Relaxed point defects in Sr7SnN6 (Pbcn)

Each is one defect in a periodic cell, named by the atoms that it adds and removes. Nearby atoms may have rearranged, and its site needn't be the most stable one. Unless it was free, the lattice is the bulk crystal's, which may come from another functional.

One N vacancy (N47Sn8Sr56, charge +3), relaxed in r2SCAN:
111
Lattice="0 -13.2858 0 11.7575 -6.6429 0 0 0 14.0957" pbc="T T T"
N 7.93 -17.292 0.079
N 9.837 -13.945 0.105
N 7.775 -10.628 0.075
N 9.815 -7.297 0.117
Sr 5.446 -11.51 0.286
Sr 0.449 -8.29 0.285
Sr 5.476 -4.812 0.338
Sr 0.274 -1.808 0.377
Sr 2.438 -4.01 1.649
Sr 3.464 -7.266 1.654
N 11.397 -17.369 1.84
Sr 9.043 -15.623 1.798
Sr 8.589 -12.313 1.783
N 11.167 -10.583 1.797
Sr 2.497 -10.492 1.785
Sr 8.943 -8.999 1.819
Sr 8.545 -5.731 1.837
Sr 3.709 -14.192 1.882
N 6.49 -7.422 1.947
N 6.571 -14.125 2.004
N 4.346 -11.658 2.817
N 1.534 -1.528 2.812
N 1.646 -8.262 2.945
N 4.362 -4.892 2.899
Sr 0.019 -6.24 3.425
Sr 5.885 -9.562 3.548
Sn 0.05 -9.518 3.531
Sn 11.746 -9.485 3.491
Sn 5.878 -6.21 3.549
Sr 11.729 -19.507 3.556
Sn 5.922 -12.854 3.554
Sr 6.017 -16.241 3.675
N 10.202 -14.955 4.116
N 7.482 -11.618 4.188
N 10.15 -8.313 4.175
N 7.512 -5.041 4.198
N 0.707 -4.147 4.944
N 5.11 -14.116 5.005
N 0.669 -10.749 5.078
N 5.195 -7.436 5.083
Sr 3.112 -5.596 5.236
Sr 3.109 -12.25 5.251
Sr 2.767 -8.887 5.306
Sr 2.748 -2.271 5.258
Sr 8.377 -13.962 5.425
Sr 9.335 -17.304 5.474
Sr 9.322 -10.639 5.462
Sr 8.305 -7.339 5.465
Sr 11.36 -14.806 6.73
Sr 11.33 -8.148 6.746
Sr 6.303 -11.485 6.77
Sr 6.266 -4.873 6.764
N 1.935 -13.895 6.981
N 3.932 -10.587 6.982
N 1.942 -7.241 7.019
N 3.912 -3.924 6.958
N 7.774 -15.992 7.102
N 9.85 -12.682 7.14
N 7.784 -9.368 7.171
N 9.824 -6.04 7.174
Sr 5.433 -15.05 7.341
Sr 0.441 -5.072 7.307
Sr 0.419 -11.73 7.359
Sr 5.443 -8.412 7.372
Sr 3.434 -12.584 8.671
Sr 2.413 -9.26 8.651
Sr 3.444 -5.931 8.673
Sr 2.43 -2.634 8.672
Sr 9.004 -17.643 8.837
Sr 8.605 -14.333 8.825
Sr 9.063 -11.005 8.847
Sr 8.579 -7.692 8.856
N 11.064 -15.88 8.97
N 6.551 -12.54 9.019
N 11.101 -9.232 8.97
N 6.43 -5.941 9.003
N 4.308 -15.001 9.969
N 1.543 -11.682 9.973
N 1.605 -4.979 9.977
N 4.242 -8.432 10.071
Sr 11.675 -7.061 10.436
Sr 5.972 -10.382 10.472
Sr 0.012 -7.036 10.457
Sr 5.861 -3.737 10.548
Sn 11.725 -17.057 10.561
Sn 5.852 -13.708 10.589
Sn 5.823 -7.132 10.603
Sn 0.029 -3.725 10.582
N 10.136 -18.266 11.245
N 7.438 -8.329 11.231
N 7.416 -14.92 11.279
N 10.228 -11.609 11.263
N 4.983 -12.407 12.038
Sr 2.921 -10.621 11.962
N 0.705 -9.122 12.034
N 0.764 -2.377 12.042
Sr 3.137 -14.351 12.132
N 5.25 -5.869 12.176
Sr 3.099 -7.515 12.344
Sr 2.76 -4.293 12.311
Sr 9.33 -15.876 12.427
Sr 8.207 -5.973 12.433
Sr 8.359 -12.604 12.459
Sr 9.287 -9.289 12.486
Sr 11.003 -18.428 13.755
Sr 6.352 -15.111 13.799
Sr 11.346 -11.878 13.767
Sr 6.227 -8.466 13.784
N 3.828 -9.376 14.031
N 3.93 -2.593 14.004
N 1.988 -5.958 14.073

One N vacancy (N47Sn8Sr56, charge +1), relaxed in r2SCAN:
111
Lattice="0 -13.2858 0 11.7575 -6.6429 0 0 0 14.0957" pbc="T T T"
N 7.83 -17.239 0.102
N 9.832 -13.929 0.09
N 7.811 -10.586 0.078
N 9.845 -7.259 0.126
Sr 5.458 -11.503 0.299
Sr 0.422 -8.214 0.327
Sr 5.452 -4.857 0.292
Sr 0.436 -1.563 0.266
Sr 3.435 -13.983 1.603
Sr 2.438 -10.652 1.615
Sr 3.426 -7.341 1.622
Sr 2.433 -4.025 1.603
Sr 9.078 -15.602 1.84
Sr 8.64 -12.263 1.793
Sr 9 -8.951 1.798
Sr 8.594 -5.617 1.815
N 11.134 -17.39 2.022
N 6.57 -14.085 1.977
N 11.061 -10.812 1.977
N 6.541 -7.44 1.988
N 1.555 -1.688 2.84
N 4.312 -11.617 2.86
N 1.593 -8.339 2.938
N 4.283 -4.973 2.875
Sr 11.703 -19.675 3.323
Sr 5.86 -16.2 3.499
Sn 5.897 -12.848 3.505
Sr 5.894 -9.569 3.51
Sn 11.747 -9.587 3.508
Sr 0.009 -6.317 3.525
Sn 5.852 -6.206 3.53
Sn 0.073 -9.643 3.69
N 10.183 -8.307 4.144
N 10.22 -14.969 4.226
N 7.455 -11.606 4.18
N 7.414 -4.953 4.172
N 5.197 -14.048 5.073
N 5.207 -7.415 5.103
N 0.676 -4.113 5.084
Sr 3.237 -12.302 5.219
Sr 2.916 -8.767 5.249
Sr 3.08 -5.53 5.245
Sr 2.718 -2.269 5.237
Sr 9.212 -17.247 5.443
Sr 8.308 -13.955 5.424
Sr 9.326 -10.646 5.427
Sr 8.317 -7.315 5.411
Sr 6.3 -11.45 6.743
Sr 11.329 -8.149 6.714
Sr 6.246 -4.845 6.737
Sr 11.305 -14.716 6.784
N 1.91 -13.827 6.911
N 3.877 -10.564 6.91
N 1.942 -7.236 6.964
N 3.902 -3.905 6.966
N 9.803 -12.642 7.144
N 7.834 -9.311 7.131
N 9.876 -5.969 7.096
N 7.786 -15.972 7.152
Sr 5.445 -15.055 7.352
Sr 0.451 -11.733 7.429
Sr 5.501 -8.389 7.398
Sr 0.41 -5.061 7.375
Sr 3.454 -12.574 8.661
Sr 2.433 -9.246 8.675
Sr 3.434 -5.945 8.67
Sr 2.419 -2.61 8.67
Sr 9.007 -17.621 8.844
Sr 8.597 -14.296 8.858
Sr 9.001 -10.974 8.856
Sr 8.655 -7.652 8.851
N 11.102 -15.832 9
N 6.516 -12.476 9.011
N 11.111 -9.175 8.995
N 6.541 -5.879 8.983
N 4.296 -14.949 9.907
N 1.542 -11.659 9.888
N 4.322 -8.335 9.921
N 1.566 -5.003 9.922
Sn 11.748 -17.048 10.577
Sn 5.867 -13.714 10.571
Sr 11.746 -13.688 10.588
Sr 5.891 -10.363 10.62
Sn 11.754 -10.402 10.567
Sn 5.888 -7.079 10.568
Sr 11.748 -7.054 10.597
Sr 5.872 -3.717 10.555
N 10.171 -18.284 11.221
N 7.444 -14.956 11.218
N 10.174 -11.634 11.22
N 7.474 -8.307 11.219
N 5.188 -12.498 12.123
N 0.677 -9.189 12.124
N 5.209 -5.849 12.108
N 0.684 -2.536 12.104
Sr 3.14 -14.334 12.288
Sr 2.742 -11.016 12.294
Sr 3.127 -7.691 12.293
Sr 2.749 -4.371 12.288
Sr 9.307 -15.927 12.484
Sr 8.319 -12.612 12.48
Sr 9.316 -9.293 12.486
Sr 8.322 -5.965 12.491
Sr 11.328 -18.388 13.815
Sr 6.319 -15.089 13.807
Sr 11.34 -11.786 13.793
Sr 6.286 -8.431 13.798
N 1.92 -12.682 14.014
N 3.936 -9.356 14.003
N 1.939 -6.049 14.01
N 3.946 -2.711 14.006

One N vacancy (N47Sn8Sr56, charge +2, atomic moments summing to 0.6 μB), loosely relaxed in r2SCAN:
111
Lattice="0 -13.2858 0 11.7575 -6.6429 0 0 0 14.0957" pbc="T T T"
N 7.846 -17.227 0.12
N 9.829 -13.94 0.09
N 7.82 -10.587 0.076
N 9.852 -7.259 0.137
Sr 5.466 -11.498 0.296
Sr 0.424 -8.202 0.308
Sr 5.46 -4.842 0.296
Sr 0.443 -1.565 0.263
Sr 3.438 -13.992 1.599
Sr 2.461 -10.659 1.594
Sr 3.453 -7.349 1.612
Sr 2.437 -4.023 1.602
Sr 8.994 -15.574 1.822
Sr 8.648 -12.249 1.788
Sr 9.004 -8.957 1.797
Sr 8.586 -5.635 1.824
N 11.112 -17.415 2.036
N 6.587 -14.104 1.985
N 11.061 -10.828 1.989
N 6.538 -7.44 1.986
N 1.555 -1.692 2.841
N 4.317 -11.626 2.855
N 1.59 -8.336 2.931
N 4.274 -4.984 2.873
Sr 11.696 -19.721 3.323
Sr 5.837 -16.21 3.509
Sn 5.906 -12.853 3.501
Sr 5.899 -9.575 3.508
Sn 11.748 -9.59 3.509
Sr 0.004 -6.262 3.545
Sn 5.847 -6.209 3.529
Sn 0.025 -9.561 3.586
N 10.182 -8.313 4.143
N 10.214 -14.98 4.235
N 7.462 -11.612 4.178
N 7.406 -4.953 4.17
N 5.211 -14.046 5.077
N 5.216 -7.419 5.106
N 0.684 -4.123 5.075
Sr 3.263 -12.322 5.219
Sr 2.719 -2.276 5.24
Sr 2.949 -8.756 5.257
Sr 3.09 -5.525 5.257
Sr 9.193 -17.254 5.445
Sr 8.29 -13.953 5.445
Sr 9.324 -10.645 5.434
Sr 8.316 -7.315 5.417
Sr 6.29 -11.438 6.747
Sr 11.323 -8.148 6.717
Sr 6.245 -4.845 6.738
Sr 11.285 -14.702 6.808
N 1.904 -13.821 6.895
N 3.857 -10.556 6.901
N 1.929 -7.243 6.952
N 3.904 -3.901 6.973
N 7.788 -15.966 7.148
N 9.804 -12.639 7.141
N 7.833 -9.31 7.129
N 9.894 -5.954 7.084
Sr 5.44 -15.053 7.359
Sr 5.51 -8.374 7.413
Sr 0.412 -5.048 7.379
Sr 0.474 -11.736 7.467
Sr 3.458 -12.576 8.656
Sr 2.435 -9.237 8.682
Sr 3.431 -5.951 8.664
Sr 2.411 -2.607 8.672
Sr 9.008 -17.614 8.84
Sr 8.652 -7.648 8.845
Sr 8.589 -14.291 8.863
Sr 9.005 -10.967 8.856
N 11.102 -15.841 9.004
N 6.509 -12.475 9.009
N 11.121 -9.179 8.993
N 6.526 -5.894 8.972
N 4.289 -14.947 9.907
N 1.546 -11.664 9.895
N 4.326 -8.343 9.936
N 1.572 -5.006 9.926
Sr 5.871 -3.717 10.542
Sn 11.751 -17.052 10.583
Sn 5.863 -13.718 10.569
Sr 11.752 -13.688 10.579
Sr 5.906 -10.361 10.632
Sn 5.891 -7.081 10.574
Sr 11.756 -7.061 10.605
Sn 0 -3.765 10.568
N 10.172 -18.288 11.223
N 7.441 -14.961 11.213
N 10.175 -11.637 11.221
N 7.487 -8.298 11.22
N 5.195 -12.509 12.131
N 0.682 -9.187 12.124
N 5.22 -5.841 12.113
N 0.685 -2.54 12.105
Sr 3.128 -14.333 12.285
Sr 2.745 -11.019 12.294
Sr 3.131 -7.692 12.291
Sr 2.746 -4.375 12.292
Sr 9.305 -15.929 12.472
Sr 8.319 -12.612 12.48
Sr 9.323 -9.296 12.485
Sr 8.325 -5.967 12.496
Sr 11.321 -18.404 13.798
Sr 6.297 -15.069 13.785
Sr 11.333 -11.786 13.793
Sr 6.297 -8.429 13.794
N 1.913 -12.673 14.025
N 3.946 -9.357 14
N 1.938 -6.056 14.029
N 3.943 -2.71 14.003

One Sr vacancy (N48Sn8Sr55, charge -2), relaxed in r2SCAN:
111
Lattice="0 -13.2858 0 11.7575 -6.6429 0 0 0 14.0957" pbc="T T T"
N 7.786 -17.214 0.051
N 9.801 -13.864 0.063
N 7.833 -10.559 0.105
N 9.844 -7.243 0.103
Sr 5.476 -11.495 0.34
Sr 0.383 -8.188 0.348
Sr 5.428 -4.826 0.301
Sr 0.441 -1.557 0.288
Sr 3.477 -13.99 1.63
Sr 3.427 -7.319 1.622
Sr 2.446 -10.661 1.694
Sr 2.42 -4.028 1.656
N 11.04 -17.274 1.824
Sr 8.989 -15.547 1.775
Sr 8.643 -12.221 1.806
Sr 9.029 -8.916 1.818
Sr 8.627 -5.567 1.762
N 6.569 -14.046 1.936
N 11.083 -10.711 1.958
N 6.628 -7.449 1.984
N 4.344 -4.97 2.843
N 1.61 -1.684 2.849
N 4.343 -11.623 2.884
N 1.558 -8.263 2.86
Sr 0.033 -12.902 3.275
Sr 5.939 -16.219 3.53
Sn 11.746 -16.197 3.474
Sn 5.913 -12.851 3.532
Sr 11.746 -12.909 3.529
Sr 5.89 -9.581 3.53
Sn 5.905 -6.213 3.505
Sn 0.043 -2.905 3.56
N 7.484 -4.972 4.144
N 10.196 -14.983 4.209
N 7.499 -11.597 4.174
N 10.284 -8.27 4.246
N 0.838 -10.956 4.749
N 0.85 -4.261 4.926
N 5.194 -7.478 5.013
N 5.333 -14.127 5.057
Sr 2.718 -8.988 5.207
Sr 3.165 -5.673 5.233
Sr 2.821 -2.385 5.213
Sr 2.99 -12.27 5.3
Sr 8.275 -7.403 5.372
Sr 9.396 -17.389 5.452
Sr 8.333 -14 5.454
Sr 9.325 -10.586 5.503
Sr 6.262 -11.553 6.747
Sr 11.318 -14.851 6.839
Sr 11.49 -7.49 6.841
Sr 6.436 -4.891 6.807
N 3.96 -10.58 6.942
N 1.92 -7.321 6.948
N 2.244 -14.101 6.975
N 4.001 -4.036 6.961
N 9.855 -12.647 7.131
N 9.403 -6.038 7.083
N 7.858 -15.966 7.165
N 7.707 -9.41 7.153
Sr 5.413 -15.104 7.335
Sr 5.384 -8.456 7.323
Sr 0.431 -5.06 7.286
Sr 3.303 -12.613 8.644
Sr 2.37 -9.411 8.604
Sr 3.405 -6.006 8.664
Sr 2.482 -2.687 8.65
Sr 9.121 -17.627 8.832
Sr 8.986 -10.994 8.838
Sr 8.541 -7.697 8.816
Sr 8.635 -14.316 8.895
N 11.082 -9.055 8.954
N 6.607 -12.466 9.073
N 6.5 -5.848 9.107
N 11.005 -15.653 9.22
N 4.308 -14.965 9.944
N 4.227 -8.34 9.922
N 1.533 -4.975 9.894
N 1.618 -11.646 10.117
Sr 5.823 -10.376 10.533
Sn 11.738 -10.326 10.512
Sn 5.868 -13.712 10.573
Sn 0.019 -10.375 10.605
Sn 5.812 -7.106 10.603
Sr 11.75 -6.986 10.553
Sr 5.879 -3.736 10.579
Sr 11.754 -13.635 10.661
N 10.182 -18.271 11.229
N 7.44 -14.947 11.241
N 10.163 -11.552 11.216
N 7.391 -8.344 11.259
N 0.675 -2.487 12.082
N 5.226 -12.509 12.167
N 0.656 -9.215 12.224
N 5.144 -5.888 12.166
Sr 3.113 -14.302 12.282
Sr 3.091 -7.705 12.326
Sr 2.729 -4.351 12.284
Sr 2.762 -11.001 12.369
Sr 9.332 -15.9 12.456
Sr 8.292 -12.561 12.46
Sr 9.308 -9.254 12.474
Sr 8.308 -5.95 12.453
Sr 11.367 -18.372 13.734
Sr 6.287 -15.053 13.761
Sr 11.319 -11.733 13.793
Sr 6.293 -8.426 13.804
N 1.911 -6.011 13.997
N 3.916 -2.701 13.989
N 1.943 -12.678 14.094
N 3.95 -9.332 14.064

One Sr vacancy (N48Sn8Sr55, charge -1, atomic moments summing to 0.7 μB), relaxed in r2SCAN:
111
Lattice="0 -13.2858 0 11.7575 -6.6429 0 0 0 14.0957" pbc="T T T"
N 7.784 -17.211 0.055
N 9.796 -13.861 0.059
N 7.83 -10.56 0.108
N 9.847 -7.24 0.102
Sr 5.47 -11.492 0.334
Sr 0.381 -8.191 0.344
Sr 5.424 -4.821 0.29
Sr 0.444 -1.559 0.29
Sr 3.474 -13.992 1.625
Sr 3.421 -7.32 1.623
Sr 2.445 -10.661 1.679
Sr 2.416 -4.032 1.656
N 11.046 -17.267 1.822
Sr 8.991 -15.547 1.772
Sr 8.635 -12.22 1.81
Sr 9.028 -8.912 1.819
Sr 8.623 -5.569 1.76
N 6.563 -14.061 1.962
N 11.071 -10.709 1.973
N 6.638 -7.461 2
N 4.345 -4.966 2.849
N 4.334 -11.624 2.89
N 1.561 -8.269 2.871
N 1.613 -1.686 2.855
Sr 0.034 -12.902 3.242
Sr 5.945 -16.222 3.531
Sn 11.75 -16.203 3.478
Sn 5.902 -12.856 3.543
Sr 11.745 -12.911 3.529
Sr 5.882 -9.584 3.528
Sn 5.902 -6.215 3.504
Sn 0.039 -2.9 3.568
N 10.192 -14.999 4.219
N 7.491 -11.605 4.187
N 7.483 -4.983 4.159
N 10.293 -8.249 4.275
N 0.82 -10.976 4.76
N 0.867 -4.263 4.92
N 5.209 -7.47 5.03
N 5.281 -14.119 5.078
Sr 2.711 -8.994 5.214
Sr 3.159 -5.691 5.232
Sr 2.823 -2.419 5.177
Sr 3.001 -12.255 5.255
Sr 9.377 -17.349 5.42
Sr 8.345 -13.98 5.448
Sr 8.249 -7.422 5.36
Sr 9.33 -10.577 5.506
Sr 6.262 -11.549 6.742
Sr 11.321 -14.852 6.842
Sr 6.395 -4.908 6.794
N 2.2 -14.098 6.949
N 3.951 -10.599 6.941
Sr 11.528 -7.356 6.869
N 1.923 -7.327 6.954
N 4 -4.025 6.96
N 9.852 -12.649 7.123
N 9.444 -6.044 7.101
N 7.868 -16.007 7.156
N 7.716 -9.4 7.157
Sr 5.448 -15.12 7.34
Sr 5.383 -8.469 7.328
Sr 0.425 -5.055 7.279
Sr 3.315 -12.603 8.643
Sr 2.372 -9.409 8.606
Sr 3.388 -6.022 8.669
Sr 2.478 -2.706 8.658
Sr 8.98 -11.012 8.834
Sr 9.114 -17.62 8.87
Sr 8.639 -14.319 8.892
Sr 8.558 -7.739 8.852
N 11.113 -9.006 8.955
N 6.609 -12.473 9.061
N 6.558 -5.846 9.097
N 10.981 -15.661 9.222
N 4.301 -14.952 9.915
N 4.242 -8.333 9.908
N 1.528 -4.962 9.883
N 1.612 -11.657 10.092
Sr 5.832 -10.376 10.543
Sn 11.733 -10.314 10.508
Sn 5.869 -13.714 10.566
Sn 0.021 -10.374 10.604
Sn 5.828 -7.1 10.59
Sr 11.754 -6.992 10.62
Sr 5.868 -3.737 10.582
Sr 11.748 -13.632 10.656
N 10.182 -18.266 11.227
N 7.435 -14.958 11.227
N 10.158 -11.544 11.202
N 7.398 -8.344 11.252
N 5.15 -5.878 12.144
N 0.674 -2.501 12.093
N 5.227 -12.511 12.159
N 0.67 -9.211 12.213
Sr 3.121 -14.305 12.283
Sr 3.099 -7.706 12.32
Sr 2.721 -4.351 12.286
Sr 2.761 -11 12.361
Sr 9.328 -15.897 12.455
Sr 8.292 -12.558 12.455
Sr 9.306 -9.256 12.485
Sr 8.306 -5.946 12.455
Sr 11.363 -18.368 13.738
Sr 6.291 -15.053 13.768
Sr 11.317 -11.73 13.8
Sr 6.297 -8.426 13.809
N 1.911 -6.015 13.999
N 3.92 -2.702 13.988
N 1.94 -12.679 14.083
N 3.952 -9.332 14.061

One Sn vacancy (N48Sn7Sr56, charge -4), loosely relaxed in r2SCAN:
111
Lattice="0 -13.2858 0 11.7575 -6.6429 0 0 0 14.0957" pbc="T T T"
N 7.787 -17.228 0.037
N 9.918 -13.923 0.096
N 7.837 -10.621 0.075
Sr 5.436 -4.807 0.193
Sr 0.589 -8.111 0.292
Sr 0.354 -1.626 0.308
Sr 5.368 -11.393 0.434
Sr 3.627 -7.41 1.503
Sr 3.328 -13.836 1.616
Sr 2.454 -4.083 1.617
Sr 8.605 -5.665 1.721
Sr 9.249 -15.673 1.811
N 6.368 -13.85 1.833
Sr 8.972 -9.043 1.829
Sr 8.596 -12.406 1.915
N 11.09 -10.781 1.929
N 10.84 -17.716 2.086
N 6.496 -7.538 2.054
Sr 1.637 -10.494 2.526
N 4.409 -4.913 2.829
N 1.863 -8.058 2.945
N 1.578 -1.759 2.859
N 4.172 -11.52 2.988
Sr 5.989 -16.134 3.313
Sr 0.006 -13.068 3.524
Sn 5.785 -12.778 3.525
Sr 0.003 -6.535 3.531
Sn 5.97 -6.134 3.523
Sn -0.001 -3.001 3.526
Sr 5.778 -9.491 3.738
N 9.893 -14.7 4.104
N 7.582 -4.877 4.06
N 7.347 -11.56 4.222
N 10.18 -8.392 4.177
Sr 10.114 -17.138 4.525
N 5.259 -14.178 4.996
N 0.914 -11.067 4.966
Sr 3.157 -5.761 5.133
N 0.656 -4.113 5.145
Sr 2.505 -9.026 5.241
N 5.386 -7.205 5.215
Sr 2.78 -2.397 5.221
Sr 3.146 -12.308 5.325
Sr 9.301 -10.72 5.428
Sr 8.427 -7.203 5.433
Sr 8.125 -14.059 5.547
Sr 6.394 -4.751 6.616
Sr 11.407 -8.274 6.737
Sr 11.167 -14.756 6.76
Sr 6.324 -11.453 6.856
N 3.973 -10.585 7.006
N 1.839 -7.277 6.953
N 3.924 -3.978 6.97
N 2.053 -14.019 7.055
N 7.85 -9.359 7.115
N 9.976 -6.171 7.166
N 9.769 -12.647 7.263
Sr 0.491 -11.833 7.291
Sr 5.284 -15.056 7.351
Sr 5.52 -8.371 7.358
Sr 0.412 -5.14 7.366
N 7.586 -15.886 7.499
Sr 9.098 -17.632 8.648
Sr 2.442 -9.261 8.632
Sr 3.442 -5.942 8.58
Sr 2.437 -2.647 8.712
Sr 3.468 -12.555 8.758
Sr 8.688 -7.689 8.813
Sr 8.96 -10.965 8.922
N 6.652 -5.918 8.859
N 11.09 -15.788 9.028
Sr 8.574 -14.249 9.002
N 11.062 -9.18 9.054
N 6.511 -12.327 9.223
N 4.323 -8.235 9.825
N 4.307 -14.924 9.941
N 1.564 -5.018 9.896
N 1.589 -11.616 9.961
Sr 6.005 -3.644 10.32
Sn 5.92 -7.022 10.464
Sr 11.754 -13.693 10.581
Sn 0 -10.383 10.574
Sr 11.754 -7.016 10.574
Sn -0.001 -3.78 10.573
Sn 5.837 -13.665 10.68
Sr 5.74 -10.286 10.821
N 10.167 -18.257 11.183
N 7.446 -8.286 11.201
N 7.431 -14.882 11.315
N 10.189 -11.657 11.253
N 5.246 -5.685 11.923
N 0.667 -9.152 12.125
Sr 3.187 -7.607 12.144
N 0.695 -2.538 12.092
Sr 2.801 -4.319 12.22
Sr 3.073 -14.334 12.332
N 5.106 -12.559 12.287
Sr 9.321 -9.286 12.432
Sr 8.293 -5.918 12.385
Sr 9.316 -15.899 12.512
Sr 2.661 -10.989 12.499
Sr 8.316 -12.591 12.564
N 4.174 -9.244 13.649
Sr 6.236 -15.016 13.786
Sr 11.339 -11.78 13.787
Sr 6.475 -8.412 13.792
Sr 11.266 -18.47 13.852
N 1.983 -6.003 13.873
N 1.778 -12.815 13.975
N 3.908 -2.718 14.031
N 9.705 -7.378 14.092

One Sn vacancy (N48Sn7Sr56, charge -3, atomic moments summing to 0.7 μB), relaxed in r2SCAN:
111
Lattice="0 -13.2858 0 11.7575 -6.6429 0 0 0 14.0957" pbc="T T T"
N 9.739 -7.355 0.024
N 7.834 -17.229 0.076
N 9.912 -13.928 0.102
N 7.826 -10.601 0.078
Sr 5.457 -4.799 0.203
Sr 0.59 -8.103 0.29
Sr 0.371 -1.626 0.305
Sr 5.364 -11.402 0.427
Sr 3.638 -7.391 1.497
Sr 3.353 -13.884 1.614
Sr 2.46 -4.079 1.611
Sr 9.232 -15.649 1.832
N 6.394 -13.87 1.845
Sr 8.987 -9.041 1.834
Sr 8.597 -5.694 1.756
Sr 8.608 -12.379 1.903
N 11.067 -10.82 1.947
N 6.528 -7.511 2.054
N 10.873 -17.722 2.175
Sr 1.78 -10.54 2.42
N 4.41 -4.908 2.834
N 1.87 -8.106 2.916
N 1.569 -1.778 2.851
N 4.173 -11.532 2.963
Sr 5.979 -16.134 3.339
Sr 11.755 -19.762 3.518
Sr 11.751 -13.203 3.526
Sn 5.793 -12.776 3.515
Sn 11.756 -9.678 3.526
Sn 5.963 -6.132 3.534
Sr 5.772 -9.492 3.71
N 9.883 -14.753 4.134
N 7.582 -4.884 4.084
N 7.344 -11.551 4.217
N 10.186 -8.415 4.191
Sr 9.982 -17.188 4.626
N 0.888 -11.083 4.877
N 5.227 -14.155 4.994
N 0.683 -4.16 5.12
Sr 2.533 -9.006 5.212
N 5.363 -7.229 5.201
Sr 3.156 -5.728 5.154
Sr 2.774 -2.401 5.212
Sr 3.167 -12.334 5.297
Sr 9.299 -10.726 5.436
Sr 8.408 -7.235 5.436
Sr 8.118 -14.033 5.555
Sr 6.394 -4.759 6.62
Sr 11.387 -8.273 6.74
Sr 11.164 -14.746 6.762
Sr 6.3 -11.44 6.845
N 1.844 -7.283 6.935
N 2.017 -13.996 7.017
N 3.923 -10.587 6.978
N 3.933 -3.957 6.979
N 7.84 -9.347 7.123
N 9.981 -6.131 7.139
Sr 5.297 -15.037 7.349
N 9.774 -12.647 7.267
Sr 0.493 -11.813 7.277
Sr 5.509 -8.361 7.36
Sr 0.417 -5.132 7.365
N 7.604 -15.885 7.454
Sr 2.43 -9.247 8.638
Sr 3.44 -5.937 8.583
Sr 9.09 -17.617 8.659
Sr 3.459 -12.559 8.741
Sr 2.427 -2.631 8.703
Sr 8.684 -7.674 8.818
Sr 8.962 -10.959 8.923
N 6.641 -5.917 8.862
N 11.092 -15.793 9.023
Sr 8.561 -14.247 8.99
N 11.065 -9.175 9.049
N 6.502 -12.33 9.204
N 4.327 -8.247 9.837
N 4.3 -14.919 9.937
N 1.579 -11.622 9.945
N 1.566 -5.007 9.893
Sr 5.989 -3.648 10.332
Sn 5.92 -7.023 10.474
Sn 11.756 -17.029 10.573
Sr 0.003 -7.04 10.581
Sn -0.001 -3.773 10.573
Sr 0 -0.38 10.57
Sn 5.836 -13.665 10.671
Sr 5.77 -10.292 10.811
N 10.176 -18.266 11.2
N 7.455 -8.276 11.207
N 7.428 -14.889 11.307
N 10.19 -11.648 11.255
N 5.252 -5.687 11.941
N 0.661 -9.16 12.13
N 0.694 -2.527 12.092
Sr 3.191 -7.602 12.154
Sr 2.79 -4.32 12.224
Sr 3.072 -14.315 12.325
N 5.114 -12.557 12.281
Sr 9.327 -9.277 12.442
Sr 8.296 -5.916 12.404
Sr 9.323 -15.893 12.505
Sr 2.667 -10.977 12.491
Sr 8.314 -12.579 12.561
N 4.15 -9.241 13.69
Sr 6.247 -15.006 13.784
Sr 11.337 -11.774 13.787
Sr 6.458 -8.397 13.796
Sr 11.263 -18.452 13.871
N 1.98 -6.003 13.882
N 1.776 -12.774 14.015
N 3.918 -2.708 14.014
